Relaxed structures from a DFT study of a Si dangling bond (backed by three N) near the interface of SiO2 on Si3N4 (model 2)

They can include metastable forms and reference structures, such as a clean host or a free molecule. Learned potentials proposed many of the starting structures, and made any amorphous part.

A periodic cell (H16N81O72Si94, net moment 1 μB), relaxed in r2SCAN:
263
Lattice="11.3 0 0 0 11.3 0 -0.2279 0.9257 25.4412" pbc="T T T"
Si 1.514 0.647 0.146
O 9.863 2.126 0.111
O 3.109 3.377 0.125
O 10.49 9.246 0.119
H 6.316 5.011 0.378
H 2.428 9.159 0.682
N 7.243 5.163 0.76
O 10.676 6.54 0.821
Si 8.712 1.274 0.911
N 2.096 5.817 0.863
H 7.64 8.994 0.932
O 2.908 0.922 0.978
N 0.325 0.143 1.247
H 2.607 6.641 1.163
N 6.984 8.285 1.216
Si 0.228 9.689 1.3
N 7.343 2.335 1.362
Si 3.095 2.465 1.475
N 1.834 9.089 1.501
N 9.592 4.221 1.566
Si 7.316 6.619 1.654
Si 7.888 3.941 1.802
H 5.666 0.424 1.925
N 1.575 2.997 2.22
Si 1.734 4.815 2.213
Si 10.191 5.741 2.174
Si 6.011 1.773 2.411
N 9.211 0.824 2.523
N 4.491 2.725 2.489
N 5.855 6.66 2.513
Si 5.879 8.348 2.537
Si 10.805 0.18 2.779
N 8.735 6.51 2.75
N 10.806 9.756 2.84
N 4.322 8.91 2.927
N 0.371 5.556 3.045
Si 2.682 9.31 3.007
H 5.353 6.019 3.095
H 10.137 9.122 3.247
H 2.669 0.376 3.278
N 7.495 4.254 3.499
N 2.767 4.886 3.58
N 2.822 10.852 3.832
Si 1.108 2.444 3.892
Si 3.8 3.522 3.939
Si 8.454 1.218 4.028
N 6.79 1.735 3.987
N 0.276 0.937 4.117
N 6.48 8.931 4.102
Si 8.17 5.675 4.172
N 1.963 8.277 4.186
H 0.996 8.569 4.322
Si 1.22 5.078 4.492
N 2.668 2.407 4.602
Si 4.819 8.806 4.603
Si 6.718 3.335 4.739
N 0.348 3.633 4.903
N 9.18 2.438 5.072
N 5.057 3.765 5.076
N 9.57 5.464 5.207
N 7.023 6.428 5.224
N 4.26 7.219 5.196
N 8.825 11.26 5.228
Si 7.32 8.134 5.343
Si 2.598 7.417 5.503
Si 3.353 11.144 5.465
Si 10.078 3.84 5.618
N 8.997 8.252 5.564
Si 0.419 0.271 5.788
N 1.766 5.911 5.812
N 4.28 9.798 5.861
N 11.191 9.91 5.942
Si 9.444 9.854 6.016
N 4.286 1.111 6.225
Si 5.543 6.713 6.158
Si 9.196 1.266 6.323
Si 2.847 2.032 6.253
N 7.354 3.799 6.293
N 1.976 0.503 6.351
Si 9.571 6.786 6.392
N 6.26 8.234 6.724
Si 4.866 3.868 6.835
N 10.765 1.159 6.931
N 2.075 8.033 7.063
Si 0.532 8.812 7.142
N 3.192 3.483 7.164
N 11.021 7.216 7.167
Si 5.34 9.587 7.241
N 5.465 5.47 7.317
Si 1.27 6.461 7.331
N 10.179 3.818 7.423
Si 7.212 5.181 7.383
N 8.795 10.04 7.61
N 6.154 11.068 7.564
Si 5.034 1.076 7.747
N 8.21 1.446 7.69
N 8.586 6.181 7.665
Si 7.3 2.855 7.77
N 5.627 2.661 7.855
Si 10.843 2.378 8.135
H 9.057 9.303 8.254
Si 7.707 11.179 8.269
N 1.136 2.651 8.637
Si 2.368 3.803 8.617
Si 9.286 4.841 8.581
N 0.153 9.534 8.611
H 11.14 10.494 8.562
N 1.82 5.484 8.674
N 4.585 9.365 8.721
N 7.717 4.152 8.776
H 4.095 8.482 8.908
N 4.239 0.808 9.291
N 10.364 1.917 9.821
Si 4.468 10.523 9.944
N 10.114 5.253 10.016
N 3.219 3.437 10.147
Si 2.2 6.406 10.07
N 3.688 7.274 10.062
Si 0.026 8.832 10.149
Si 0.722 2.169 10.246
H 4.574 6.841 10.286
N 1.353 7.835 10.424
Si 3.566 1.781 10.529
H 7.062 8.403 10.545
N 9.755 8.117 10.574
N 1.944 1.157 10.811
N 3.063 10.072 10.928
Si 9.643 6.515 11.058
Si 2.89 8.403 11.115
N 0.213 10.189 11.144
N 5.738 10.714 11.128
N 7.828 1.582 11.166
H 7.215 2.377 11.315
N 0.712 3.522 11.265
Si 8.261 8.672 11.335
N 8.592 10.351 11.337
Si 9.486 2.005 11.35
Si 2.292 3.983 11.53
Si 10.707 4.515 11.517
Si 1.701 10.962 11.546
N 2.241 5.629 11.601
O 8.06 6.305 11.591
Si 7.273 11.357 11.668
Si 10.118 10.652 11.98
N 4.421 1.625 12.11
N 9.505 3.515 12.172
N 10.721 6.049 12.348
N 10.414 0.996 12.4
O 4.631 5.363 12.416
Si 5.108 11.377 12.581
N 3.248 7.878 12.701
Si 3.26 6.196 12.845
O 7.032 3.932 12.946
O 2.675 3.394 12.975
N 8.155 8.27 13.061
Si 7.8 6.592 13.236
N 1.538 11.214 13.291
N 6.653 11.396 13.346
Si 5.73 4.762 13.433
H 3.592 8.523 13.395
Si 3.925 2.548 13.509
Si 8.57 3.905 13.534
O 4.063 10.532 13.462
N 10.264 10.159 13.622
Si -0.079 11.581 13.796
O 6.366 6.2 13.924
N 8.861 5.509 14.11
Si 10.398 6.29 14.061
Si 9.158 9.058 14.245
O 4.944 3.59 14.256
Si 2.886 11.285 14.304
O 2.885 5.775 14.366
O 3.444 1.486 14.62
O 8.774 2.812 14.724
O 10.069 7.768 14.715
O 0.309 5.709 14.957
Si 6.924 11.009 15.007
O 8.157 9.926 15.232
O 0.043 0.895 15.259
Si 1.81 5.563 15.554
O 5.6 10.331 15.679
O 2.873 10.534 15.729
O 7.137 1.102 15.85
Si 8.274 2.215 16.158
O 1.875 4.061 16.16
Si 4.249 10.145 16.536
O 2.175 6.656 16.692
Si 10.956 0.874 16.837
O 9.411 1.339 16.93
O 4.048 8.592 16.912
O 7.814 3.511 17.05
O 3.032 2.019 17.329
Si 1.785 3.032 17.402
O 9.011 5.958 17.403
O 0.465 2.107 17.472
O 10.672 8.083 17.528
O 0.047 10.713 17.469
Si 2.96 7.672 17.68
Si 7.895 4.877 17.943
O 4.331 11.066 17.858
O 6.405 5.555 18.062
Si 0.244 9.272 18.238
Si 10.105 6.765 18.305
O 1.8 8.689 18.312
Si 3.759 1.137 18.462
O 0.094 5.867 18.747
O 3.945 6.778 18.659
O 1.8 3.863 18.782
O 4.957 2.056 19.041
Si 5.258 5.942 19.176
O 8.476 4.549 19.415
O 2.717 0.81 19.679
Si 0.84 4.775 19.7
O 9.398 7.296 19.674
O 10.858 9.47 19.72
O 4.69 4.564 19.819
O 8.776 2.104 20.108
Si 4.951 3.061 20.312
O 10.927 3.859 20.318
Si 9.322 3.633 20.436
O 6.022 6.73 20.382
Si 9.874 8.516 20.626
O 1.885 5.436 20.75
O 6.434 11.752 20.782
Si 7.479 1.68 20.994
O 6.427 2.945 20.99
Si 2.94 1.143 21.255
O 3.736 2.584 21.31
O 8.532 9.183 21.254
O 10.784 7.953 21.845
O 8.9 4.002 21.946
O 3.974 11.339 21.868
O 1.523 1.106 22.05
Si 5.917 6.496 21.993
Si 2.663 6.03 22.066
Si 5.564 11.316 22.122
O 4.289 6.246 22.202
O 2.108 7.544 22.172
O 8.164 1.312 22.426
O 6.102 9.847 22.397
Si 7.525 9.101 22.544
O 6.633 5.188 22.588
O 1.115 9.922 22.555
O 6.888 7.611 22.719
Si 0.817 8.349 22.67
Si 0.792 11.395 23.116
Si 7.92 4.422 23.168
O 2.142 5.042 23.239
O 5.874 0.932 23.449
O 10.482 11.536 23.376
Si 7.338 1.565 23.803
O 8.386 9.809 23.753
O 7.246 3.161 23.947
O 8.89 5.177 24.219
O 0.584 7.986 24.214
Si 9.355 10.949 24.446
O 1.037 2.824 24.561
Si 1.563 4.371 24.583
O 1.508 11.608 24.568
N 0.153 5.257 25.071
N 8.248 12.193 25.124
Si 9.866 4.657 25.433
Si 0.429 6.94 25.406

A periodic cell (H16N81O72Si94, charge +1), relaxed in r2SCAN:
263
Lattice="11.3 0 0 0 11.3 0 -0.2279 0.9257 25.4412" pbc="T T T"
Si 10.095 3.703 0.014
O 3.108 3.369 0.128
O 10.479 9.241 0.138
Si 1.506 0.639 0.15
O 9.865 2.097 0.18
H 6.331 4.999 0.339
H 2.421 9.159 0.668
N 7.24 5.153 0.761
N 2.09 5.815 0.841
O 10.668 6.531 0.811
Si 8.699 1.238 0.942
H 7.63 8.991 0.869
O 2.9 0.911 0.991
H 2.613 6.636 1.127
N 6.993 8.284 1.198
N 0.318 0.141 1.267
Si 0.227 9.684 1.302
N 7.346 2.316 1.4
Si 3.091 2.456 1.47
N 1.837 9.093 1.495
N 9.591 4.211 1.587
Si 7.318 6.618 1.636
Si 7.887 3.936 1.801
H 5.668 0.406 1.976
N 1.574 2.992 2.223
Si 1.731 4.815 2.189
Si 10.193 5.739 2.164
Si 6 1.77 2.426
N 4.487 2.718 2.493
N 5.873 6.674 2.519
Si 5.893 8.36 2.515
N 9.181 0.766 2.591
N 8.736 6.514 2.738
Si 10.807 0.162 2.792
N 4.336 8.927 2.908
N 10.818 9.737 2.86
N 0.378 5.562 3.034
Si 2.692 9.318 2.99
H 5.337 6.031 3.068
H 2.756 0.378 3.231
H 10.114 9.107 3.213
N 7.488 4.259 3.498
N 2.775 4.892 3.554
N 2.828 10.865 3.819
Si 1.112 2.446 3.885
Si 3.794 3.53 3.928
N 6.765 1.752 4.027
N 0.266 0.934 4.137
Si 8.411 1.25 4.055
N 6.494 8.947 4.094
Si 8.171 5.683 4.152
N 1.978 8.283 4.172
H 0.997 8.535 4.27
Si 1.245 5.094 4.47
N 2.67 2.409 4.601
Si 4.827 8.812 4.58
Si 6.691 3.373 4.738
N 0.372 3.65 4.894
N 9.23 2.462 5.02
N 5.041 3.793 5.075
N 9.579 5.48 5.187
N 7.035 6.432 5.221
N 4.274 7.226 5.176
Si 7.327 8.134 5.325
Si 3.371 11.157 5.445
Si 2.613 7.425 5.487
N 9.014 8.247 5.534
N 8.66 11.284 5.479
Si 10.116 3.883 5.59
Si 0.467 0.279 5.791
N 1.791 5.915 5.8
N 4.267 9.79 5.842
N 11.22 9.926 5.936
Si 9.514 9.795 6.05
Si 5.549 6.714 6.141
N 4.307 1.126 6.21
Si 2.862 2.044 6.25
Si 9.316 1.423 6.327
N 7.362 3.813 6.28
N 2.011 0.501 6.361
Si 9.594 6.786 6.378
N 6.266 8.24 6.715
Si 4.865 3.886 6.833
N 10.836 1.191 6.941
N 11.048 7.22 7.14
N 2.104 8.037 7.055
Si 0.566 8.81 7.146
N 3.202 3.489 7.168
Si 5.284 9.545 7.235
N 5.478 5.481 7.31
Si 1.301 6.461 7.323
Si 7.703 11.207 7.306
N 10.182 3.811 7.402
Si 7.229 5.201 7.363
N 6.103 11.044 7.539
N 8.212 1.481 7.623
N 8.784 9.988 7.601
N 8.608 6.192 7.651
Si 5.008 1.097 7.756
N 5.631 2.668 7.847
Si 7.294 2.882 7.769
Si 10.896 2.415 8.156
H 8.796 9.311 8.349
Si 2.4 3.818 8.635
Si 9.298 4.853 8.58
N 0.145 9.533 8.594
H 11.165 10.504 8.562
N 1.171 2.67 8.658
N 1.847 5.496 8.67
N 4.568 9.369 8.726
N 7.728 4.169 8.763
H 4.105 8.472 8.951
N 4.245 0.81 9.288
N 10.377 1.95 9.807
N 10.131 5.26 10.005
Si 4.47 10.525 9.956
Si 2.212 6.418 10.076
N 3.703 7.286 10.072
Si 0.028 8.837 10.143
N 3.245 3.45 10.157
Si 0.733 2.179 10.269
H 4.578 6.846 10.325
N 1.362 7.846 10.413
Si 3.58 1.79 10.542
H 7.069 8.401 10.518
N 9.759 8.122 10.554
N 1.958 1.164 10.811
N 3.065 10.079 10.927
N 7.827 1.588 11.136
Si 9.651 6.523 11.052
Si 2.893 8.412 11.128
N 0.218 10.203 11.12
N 5.748 10.723 11.116
Si 9.481 2.021 11.336
H 7.215 2.38 11.31
N 0.726 3.536 11.274
Si 8.263 8.681 11.316
N 8.59 10.365 11.275
Si 2.308 3.997 11.539
Si 10.716 4.524 11.521
Si 1.704 10.969 11.547
N 2.249 5.642 11.602
O 8.069 6.312 11.574
Si 7.282 11.367 11.669
Si 10.113 10.666 11.944
N 4.436 1.631 12.109
N 9.505 3.527 12.159
N 10.729 6.06 12.339
N 10.425 1.008 12.366
O 4.63 5.371 12.419
Si 5.117 11.379 12.579
N 3.245 7.887 12.711
O 7.037 3.943 12.934
Si 3.263 6.204 12.859
O 2.688 3.397 12.977
N 8.154 8.283 13.038
Si 7.804 6.602 13.221
N 1.536 11.214 13.286
N 6.664 11.395 13.338
Si 5.737 4.771 13.432
H 3.584 8.531 13.408
O 4.063 10.538 13.449
Si 3.938 2.553 13.516
Si 8.572 3.915 13.531
N 10.242 10.175 13.584
Si -0.086 11.585 13.78
O 6.372 6.213 13.91
N 8.866 5.522 14.096
Si 10.404 6.302 14.058
Si 9.154 9.068 14.228
O 4.957 3.595 14.256
Si 2.887 11.285 14.301
O 2.886 5.776 14.371
O 3.449 1.485 14.615
O 8.774 2.821 14.716
O 10.073 7.785 14.694
O 0.313 5.72 14.952
Si 6.926 11.011 15.009
O 0.024 0.891 15.243
O 8.159 9.928 15.223
Si 1.81 5.565 15.564
O 5.598 10.333 15.669
O 2.875 10.53 15.72
O 7.138 1.108 15.838
Si 8.274 2.221 16.154
O 1.87 4.061 16.16
Si 4.25 10.144 16.536
O 2.177 6.655 16.7
Si 10.951 0.869 16.828
O 9.41 1.342 16.924
O 4.048 8.593 16.914
O 7.809 3.512 17.044
O 3.039 2.028 17.338
Si 1.783 3.03 17.404
O 9.007 5.951 17.402
O 0.471 2.096 17.457
O 10.671 8.076 17.522
O 0.042 10.705 17.452
Si 2.961 7.673 17.689
Si 7.889 4.874 17.947
O 4.33 11.07 17.854
O 6.399 5.55 18.067
Si 0.24 9.268 18.23
Si 10.097 6.764 18.304
O 1.797 8.69 18.312
Si 3.76 1.137 18.469
O 3.946 6.781 18.67
O 1.782 3.86 18.783
O 0.082 5.869 18.761
O 4.96 2.046 19.057
Si 5.255 5.935 19.183
O 8.467 4.539 19.419
O 2.717 0.804 19.686
Si 0.827 4.772 19.706
O 9.377 7.304 19.663
O 10.846 9.474 19.709
O 4.684 4.556 19.824
O 8.768 2.097 20.13
Si 4.946 3.056 20.324
O 10.916 3.859 20.333
Si 9.311 3.629 20.445
O 6.026 6.71 20.395
Si 9.863 8.519 20.614
O 1.88 5.427 20.756
O 6.428 11.745 20.806
Si 7.472 1.674 21.014
O 6.419 2.939 21.015
Si 2.935 1.139 21.262
O 3.728 2.58 21.321
O 8.528 9.187 21.262
O 10.781 7.947 21.824
O 3.964 11.335 21.885
O 8.885 3.998 21.957
Si 5.914 6.484 22.004
O 1.518 1.103 22.062
Si 2.66 6.026 22.064
Si 5.553 11.306 22.14
O 4.284 6.237 22.212
O 2.108 7.541 22.171
O 6.094 9.838 22.418
O 8.156 1.306 22.452
Si 7.519 9.093 22.546
O 6.619 5.181 22.63
O 1.105 9.916 22.561
O 6.89 7.601 22.725
Si 0.808 8.342 22.653
Si 0.784 11.389 23.118
Si 7.91 4.405 23.185
O 2.131 5.044 23.245
O 10.474 11.531 23.393
O 5.863 0.918 23.475
Si 7.325 1.552 23.823
O 8.38 9.797 23.767
O 7.243 3.148 23.982
O 8.89 5.139 24.247
O 0.559 7.97 24.195
Si 9.347 10.935 24.451
O 1.032 2.817 24.572
Si 1.56 4.364 24.581
O 1.49 11.597 24.582
N 0.149 5.237 25.093
N 8.235 12.174 25.151
Si 0.417 6.929 25.387

A periodic cell (H16N81O72Si94, charge +1), relaxed in r2SCAN:
263
Lattice="11.3 0 0 0 11.3 0 -0.2279 0.9257 25.4412" pbc="T T T"
Si 1.531 0.645 0.141
O 9.882 2.119 0.137
O 3.121 3.38 0.129
O 10.494 9.249 0.132
H 6.346 5.018 0.343
H 2.446 9.165 0.679
N 7.256 5.171 0.764
O 10.691 6.542 0.823
Si 8.722 1.263 0.909
N 2.108 5.821 0.856
H 7.646 9.009 0.901
O 2.923 0.918 0.983
H 2.628 6.643 1.146
N 7.009 8.298 1.224
N 0.345 0.146 1.255
Si 0.245 9.691 1.295
N 7.361 2.333 1.378
Si 3.11 2.462 1.469
N 1.855 9.095 1.501
N 9.605 4.22 1.576
Si 7.336 6.629 1.649
Si 7.901 3.945 1.798
H 5.685 0.417 1.941
N 1.594 2.995 2.227
Si 1.75 4.817 2.201
Si 10.21 5.742 2.17
Si 6.023 1.773 2.41
N 9.219 0.803 2.537
N 4.506 2.721 2.492
N 5.894 6.677 2.538
Si 5.907 8.362 2.539
Si 10.825 0.176 2.776
N 8.753 6.516 2.751
N 10.831 9.75 2.849
N 4.347 8.924 2.928
N 0.391 5.557 3.045
Si 2.703 9.316 3.001
H 5.352 6.024 3.068
H 10.117 9.127 3.194
H 2.744 0.378 3.264
N 7.499 4.262 3.501
N 2.789 4.889 3.571
N 2.845 10.858 3.838
Si 1.13 2.445 3.888
Si 3.813 3.523 3.933
Si 8.457 1.232 4.018
N 6.798 1.739 4.001
N 0.29 0.937 4.125
N 6.5 8.944 4.122
Si 8.179 5.683 4.162
N 1.987 8.282 4.182
H 1.008 8.544 4.285
Si 1.251 5.085 4.482
N 2.69 2.403 4.608
Si 4.835 8.813 4.599
Si 6.717 3.347 4.732
N 0.38 3.64 4.904
N 9.216 2.464 5.036
N 5.062 3.769 5.083
N 9.584 5.476 5.2
N 7.045 6.43 5.247
N 4.28 7.229 5.198
N 8.814 11.278 5.293
Si 7.33 8.137 5.356
Si 2.615 7.419 5.498
Si 3.375 11.15 5.466
Si 10.115 3.867 5.6
N 9.011 8.259 5.572
Si 0.463 0.276 5.783
N 1.794 5.91 5.811
N 4.294 9.799 5.868
N 11.226 9.918 5.942
Si 9.504 9.841 5.993
N 4.315 1.11 6.245
Si 5.553 6.711 6.161
Si 9.289 1.337 6.284
Si 2.87 2.039 6.257
N 7.363 3.796 6.289
N 2.008 0.505 6.364
Si 9.598 6.785 6.389
Si 4.877 3.875 6.84
N 6.272 8.234 6.752
N 10.813 1.172 6.936
N 2.102 8.033 7.063
Si 0.56 8.807 7.147
N 3.211 3.48 7.183
N 11.048 7.215 7.155
N 5.483 5.471 7.321
Si 1.299 6.458 7.332
Si 5.282 9.531 7.27
N 10.189 3.815 7.409
Si 7.236 5.196 7.362
N 8.228 1.461 7.642
N 8.813 10.001 7.614
N 8.611 6.188 7.662
N 6.098 11.036 7.66
Si 4.987 1.103 7.799
Si 7.3 2.878 7.769
Si 7.7 11.196 7.761
N 5.638 2.66 7.874
Si 10.881 2.401 8.141
H 8.87 9.215 8.251
Si 2.388 3.809 8.639
Si 9.306 4.847 8.581
N 0.145 9.526 8.602
H 11.192 10.504 8.571
N 1.158 2.658 8.656
N 1.836 5.487 8.679
N 4.533 9.357 8.744
N 7.737 4.158 8.767
H 4.057 8.466 8.961
N 4.21 0.808 9.315
N 10.359 1.937 9.802
N 10.124 5.256 10.014
Si 4.434 10.518 9.973
Si 2.19 6.407 10.088
N 3.679 7.277 10.089
Si 0.011 8.829 10.146
N 3.22 3.442 10.171
Si 0.713 2.173 10.264
H 4.558 6.841 10.335
N 1.338 7.834 10.43
H 7.046 8.389 10.513
Si 3.549 1.787 10.565
N 9.739 8.114 10.556
N 1.929 1.158 10.827
N 3.035 10.069 10.943
N 7.804 1.566 11.103
Si 9.638 6.516 11.057
Si 2.867 8.401 11.144
N 0.191 10.196 11.124
N 5.72 10.717 11.126
Si 9.46 2.011 11.327
H 7.19 2.363 11.254
N 0.701 3.523 11.28
Si 8.238 8.663 11.316
N 8.56 10.353 11.265
Si 10.693 4.514 11.526
Si 2.28 3.988 11.551
N 2.223 5.633 11.616
O 8.051 6.31 11.575
Si 1.674 10.962 11.557
Si 7.255 11.357 11.679
Si 10.084 10.655 11.944
N 4.412 1.629 12.125
N 9.473 3.517 12.153
N 10.385 0.997 12.37
O 4.606 5.359 12.426
N 10.708 6.049 12.35
Si 5.093 11.378 12.591
N 3.225 7.878 12.725
O 7.01 3.929 12.941
Si 3.241 6.194 12.868
O 2.659 3.389 12.989
N 8.126 8.276 13.04
Si 7.782 6.592 13.224
N 1.506 11.204 13.295
N 6.646 11.395 13.344
Si 5.713 4.761 13.44
H 3.557 8.52 13.428
Si 3.909 2.549 13.531
Si 8.548 3.903 13.531
O 4.039 10.537 13.459
N 10.211 10.164 13.584
Si -0.119 11.575 13.784
O 6.35 6.204 13.912
N 8.842 5.51 14.098
Si 10.381 6.291 14.067
Si 9.127 9.058 14.233
O 4.931 3.589 14.269
Si 2.858 11.279 14.311
O 2.866 5.767 14.381
O 3.416 1.48 14.626
O 8.759 2.809 14.716
O 10.043 7.774 14.7
O 0.292 5.717 14.963
Si 6.909 11.009 15.017
O -0.005 0.883 15.246
O 8.136 9.921 15.229
Si 1.79 5.561 15.573
O 5.577 10.334 15.667
O 2.853 10.523 15.729
O 7.123 1.106 15.845
Si 8.262 2.218 16.159
O 1.852 4.055 16.163
Si 4.233 10.14 16.539
O 2.164 6.65 16.707
Si 10.936 0.865 16.835
O 9.394 1.339 16.933
O 4.038 8.587 16.91
O 7.803 3.516 17.043
O 3.028 2.02 17.333
Si 1.774 3.023 17.406
O 9.008 5.954 17.403
O 0.459 2.093 17.458
O 10.668 8.076 17.526
O 0.032 10.704 17.458
Si 2.954 7.669 17.691
Si 7.888 4.878 17.945
O 4.321 11.066 17.855
O 6.399 5.556 18.063
Si 0.236 9.268 18.236
Si 10.1 6.762 18.308
O 1.794 8.691 18.314
Si 3.756 1.137 18.466
O 3.942 6.78 18.669
O 1.785 3.853 18.784
O 0.087 5.864 18.753
O 4.957 2.051 19.046
Si 5.256 5.94 19.181
O 8.469 4.542 19.415
O 2.717 0.807 19.685
Si 0.832 4.771 19.704
O 9.39 7.296 19.674
O 10.85 9.471 19.717
O 4.688 4.56 19.821
O 8.772 2.1 20.116
Si 4.95 3.058 20.316
O 10.92 3.858 20.326
Si 9.316 3.63 20.439
O 6.028 6.72 20.388
Si 9.868 8.516 20.625
O 1.884 5.429 20.751
O 6.431 11.747 20.795
Si 7.476 1.676 21
O 6.425 2.941 21
Si 2.941 1.143 21.26
O 3.736 2.583 21.315
O 8.531 9.186 21.261
O 10.783 7.953 21.841
O 3.971 11.339 21.881
O 8.896 4.001 21.951
Si 5.92 6.491 21.998
O 1.524 1.109 22.058
Si 2.667 6.029 22.059
Si 5.561 11.313 22.134
O 4.291 6.243 22.204
O 2.111 7.543 22.164
O 8.163 1.309 22.436
O 6.102 9.847 22.419
Si 7.525 9.098 22.548
O 6.629 5.186 22.613
O 1.117 9.921 22.555
O 6.89 7.607 22.725
Si 0.819 8.347 22.659
Si 0.796 11.392 23.114
Si 7.921 4.417 23.175
O 2.146 5.047 23.241
O 10.486 11.535 23.386
O 5.872 0.931 23.463
Si 7.337 1.561 23.808
O 8.391 9.801 23.765
O 7.257 3.157 23.969
O 8.898 5.164 24.233
O 0.588 7.983 24.206
Si 9.36 10.943 24.446
O 1.052 2.824 24.566
Si 1.575 4.372 24.58
O 1.51 11.601 24.573
N 0.166 5.252 25.086
N 8.251 12.187 25.134
Si 9.879 4.651 25.439
Si 0.439 6.94 25.397
